Relaxed surfaces of Y2Sr2C5N10 (C2/m)

Miller indices refer to the conventional cell with roughly a = 27.2 Å, b = 3.9 Å, c = 5.3 Å, beta = 94.0°. A slab's termination, or an adsorbate's site, needn't be the most stable one. Unless it was free, the lattice is the bulk crystal's, which may come from another functional.

A (100) slab (5 C, 10 N, 2 Sr and 2 Y atoms), relaxed in r2SCAN with the first 8 atoms held:
19
Lattice="3.8813 0 0 0 5.2735 0 0 0 27.0058" pbc="T T F"
Y 1.941 0.939 12.163
N 0 4.772 12.524
C 0 3.565 12.638
N 0 2.34 12.817
N 1.941 0.723 14.671
C 1.941 4.949 15.31
Sr 0 2.24 15.406
N 1.941 3.908 15.961
N 0 5.026 7.725
N 0 2.566 7.802
C 0 3.795 7.768
Y 1.941 1.117 8.37
C 1.941 3.675 10.245
N 1.941 4.896 10.178
N 1.941 2.451 10.331
N 0 1.975 18.007
Sr 1.941 3.6 18.522
C 0 0.881 18.588
N 0 5.076 19.158
